Relaxed structures from a DFT study of W on In's site next to interstitial O in In2O3 (Ia-3); on the In site with 6 O at 2.13 to 2.23 Å

They can include metastable forms, forms that only their symmetry keeps from distorting, and reference structures, such as a clean host or a free molecule. Many lattices were held, and may come from another functional. Learned potentials proposed many of the starting structures, and made any amorphous part.

A supercell with the defect (63 In, 97 O and 1 W atoms, charge +1), relaxed in r2SCAN:
161
Lattice="0 -10.157 -10.157 0 -10.157 10.157 -10.157 0 10.157" pbc="T T T"
In -2.225 -10.258 -7.707
In -0.02 -7.634 -7.284
O -1.037 -11.599 -6.441
O -1.467 -8.852 -6.082
In -0.018 -10.148 -5.098
In -2.539 -12.318 -5.015
In -5.102 -10.125 -4.989
O -1.456 -13.894 -4.123
O -3.647 -8.799 -4.076
O -4.106 -11.568 -3.684
O -0.977 -6.501 -3.731
O -1.333 -11.11 -3.642
In -0.002 -12.693 -2.884
In -2.207 -15.231 -2.539
In -2.872 -10.149 -2.502
In -2.201 -5.062 -2.514
In 0 -17.759 -2.221
In -5.071 -12.707 -2.167
O -3.739 -14.274 -1.413
O -6.395 -11.129 -1.425
O -1.325 -9.18 -1.414
O -0.944 -3.65 -1.362
O -0.969 -13.804 -1.347
O -4.106 -8.726 -1.323
O -1.435 -16.564 -0.984
O -1.43 -6.414 -0.963
O -3.632 -11.497 -0.941
In -0.014 -15.245 0.001
In -2.533 -13.044 0.014
In -7.603 -12.358 0.004
In -5.069 -10.164 0.014
In -10.071 -10.106 -0.026
In -2.533 -7.963 0.007
In -0.019 -5.079 0.004
In -2.456 -2.763 -0.044
O -1.195 -1.323 0.855
O -3.653 -16.59 0.986
O -1.397 -11.5 0.976
O -6.501 -8.838 0.971
O -3.672 -6.429 0.95
O -0.981 -18.901 1.325
O -4.107 -13.832 1.346
O -6.017 -11.599 1.343
O -0.96 -8.736 1.345
O -1.342 -14.269 1.432
O -8.748 -11.124 1.424
O -3.73 -9.18 1.442
O -6.47 -6.117 1.431
O -1.454 -4.081 1.398
O -4.658 -3.983 1.7
O -3.488 -1.896 1.688
In -5.09 -7.63 2.201
In -2.88 -15.247 2.547
In -2.192 -10.16 2.543
In -2.91 -5.117 2.515
In -7.253 -10.162 2.551
W -4.891 -2.426 2.749
In -5.068 -12.704 2.884
In -0.009 -7.61 2.881
O -1.36 -6.023 3.642
O -6.371 -3.972 3.603
O -1.34 -16.214 3.661
O -6.425 -14.271 3.655
O -9.197 -13.798 3.728
O -0.957 -11.58 3.738
O -3.727 -11.131 3.658
O -8.823 -9.191 3.652
O -4.127 -6.456 3.735
O -4.114 -16.674 3.762
O -6.041 -8.728 3.756
O -3.865 -0.957 3.775
O -3.757 -3.565 4.049
O -3.65 -13.903 4.111
O -6.491 -11.501 4.117
O -1.425 -8.8 4.108
O -8.721 -6.413 4.099
In -2.53 -17.442 5.083
In -5.076 -15.23 5.084
In -7.618 -13.032 5.074
In -2.531 -12.361 5.076
In -5.073 -10.163 5.083
In 0.001 -10.151 5.074
In -7.628 -7.963 5.08
In -2.544 -7.26 5.075
In -10.153 -5.086 5.078
In -5.114 -5.054 5.058
In -0.011 -5.062 5.067
In -7.589 -2.885 5.054
O -6.502 -16.571 6.047
O -8.742 -11.492 6.039
O -3.656 -8.8 6.036
O -6.513 -6.41 6.04
O -1.42 -13.897 6.051
O -6.048 -13.805 6.43
O -4.097 -11.585 6.414
O -9.192 -8.734 6.418
O -0.976 -6.489 6.403
O -6.041 -3.649 6.421
O -6.425 -19.322 6.52
O -3.743 -16.172 6.539
O -8.829 -14.259 6.491
O -1.31 -11.131 6.497
O -6.412 -9.193 6.52
O -3.75 -6.012 6.47
O -8.801 -4.104 6.487
In -5.065 -17.758 7.292
In -5.078 -7.601 7.267
In -7.296 -15.239 7.604
In -7.956 -10.157 7.619
In -2.851 -10.124 7.585
In -7.281 -5.078 7.626
In -5.068 -12.695 7.965
In -10.153 -7.612 7.959
O -8.828 -16.202 8.727
O -1.315 -9.165 8.708
O -8.82 -6.05 8.738
O -6.083 -16.681 8.807
O -9.187 -11.577 8.809
O -6.419 -11.137 8.805
O -4.09 -8.702 8.807
O -6.053 -6.513 8.822
O -9.14 -1.427 8.774
O -3.725 -14.23 8.878
O -8.699 -18.962 9.148
O -3.64 -11.452 9.124
O -6.508 -13.905 9.175
O -8.72 -8.822 9.192
O -6.504 -3.753 9.201
In -5.138 -15.302 10.138
In -7.656 -12.395 10.131
In -5.037 -10.142 10.134
In -7.643 -17.45 10.172
In -10.145 -10.153 10.164
In -2.52 -7.952 10.155
In -7.616 -7.291 10.162
In -5.075 -5.097 10.167
O -8.74 -13.91 11.124
O -6.493 -8.886 11.137
O -8.758 -3.748 11.123
O -9.217 -16.666 11.496
O -9.197 -6.502 11.497
O -6.045 -11.751 11.601
O -8.768 -11.144 11.578
O -3.752 -9.19 11.586
O -6.425 -6.091 11.592
In -10.139 -2.525 12.339
In -10.154 -12.706 12.36
In -5.07 -7.633 12.376
In -7.94 -15.228 12.695
In -7.292 -10.143 12.714
In -7.96 -5.081 12.692
O -8.82 -9.186 13.809
O -9.17 -13.817 13.891
O -6.068 -8.756 13.914
O -6.31 -11.599 14.14
O -8.748 -6.411 14.262
In -7.632 -7.937 15.241
O -8.662 -11.479 16.135
O -9.184 -8.733 16.565
In -10.123 -12.698 17.409
In -7.941 -10.169 17.765
